Relaxed surfaces of KBeAs (P63/mmc)

Miller indices refer to the conventional cell with roughly a = 3.9 Å, c = 10.3 Å. A slab's termination, or an adsorbate's site, needn't be the most stable one. Unless it was free, the lattice is the bulk crystal's, which may come from another functional.

A (11-23) slab (28 As, 28 Be and 28 K atoms), relaxed in r2SCAN+rVV10:
84
Lattice="12.3219 0 0 -3.6442 12.897 0 0 0 27.3684" pbc="T T F"
K 4.51 1.108 7.665
K 8.413 5.979 7.813
As -0.547 5.628 7.941
As -1.917 12.212 8.147
K 6.829 12.455 8.191
K 0.579 10.13 8.613
Be 0.784 1.013 8.818
K 2.279 4.444 8.801
Be -1.313 7.301 8.811
As 5.355 6.173 8.927
As 3.548 12.638 8.925
Be 3.586 10.711 9.639
Be 5.399 4.258 9.653
Be -1.045 4.537 9.774
Be -2.704 10.989 9.831
As -0.346 2.362 9.93
As -2.193 8.796 9.957
K 8.64 2.536 10.146
K 6.829 8.925 10.143
Be 5.947 0.327 10.68
As 5.244 2.491 10.746
Be 4.11 6.805 10.651
As 3.477 8.976 10.773
K 0.756 7.109 11.124
K 2.595 0.619 11.249
As 8.354 11.707 11.53
Be 11.412 0.956 11.569
As 10.181 5.268 11.573
Be 9.568 7.405 11.597
K 6.908 5.513 12.041
K 5.099 11.933 12.07
Be 4.04 3.411 12.411
As 3.462 5.551 12.376
Be 2.256 9.859 12.419
As 1.702 12.006 12.42
K 0.695 3.685 12.793
K -1.095 10.129 12.799
As 10.203 1.79 13.247
Be 9.585 3.933 13.249
As 8.398 8.255 13.279
Be 7.789 10.388 13.256
K 6.856 1.937 13.684
K 5.034 8.386 13.684
As 3.508 2.084 14.122
Be 2.278 6.383 14.112
As 1.669 8.516 14.089
Be 0.482 12.838 14.119
K 0.695 0.189 14.575
K -1.16 6.642 14.57
As 8.365 4.765 14.949
Be 7.811 6.913 14.95
Be 9.671 0.463 14.958
As 6.605 11.22 14.993
K 4.969 4.839 15.298
K 3.159 11.258 15.328
Be 2.3 2.918 15.799
As 1.713 5.064 15.838
Be 0.5 9.366 15.771
As -0.113 11.504 15.795
K 11.116 3.255 16.12
K 9.311 9.662 16.245
As 8.467 1.383 16.622
As 6.59 7.795 16.595
Be 7.764 3.547 16.689
Be 5.957 9.967 16.718
K 5.071 1.339 17.222
K 3.238 7.847 17.225
As 1.736 1.512 17.438
As -0.062 7.976 17.412
Be 0.449 5.782 17.537
Be -1.21 12.234 17.595
Be 6.481 6.06 17.73
Be 4.668 12.513 17.715
As 6.519 4.133 18.444
As 4.712 10.598 18.442
Be 0.605 2.861 18.551
Be -0.942 9.471 18.558
K 7.789 12.327 18.567
K 9.488 6.642 18.756
K 3.238 4.316 19.177
As -0.338 4.559 19.221
As -1.708 11.143 19.428
K 1.654 10.792 19.556
K 9.202 2.766 19.704
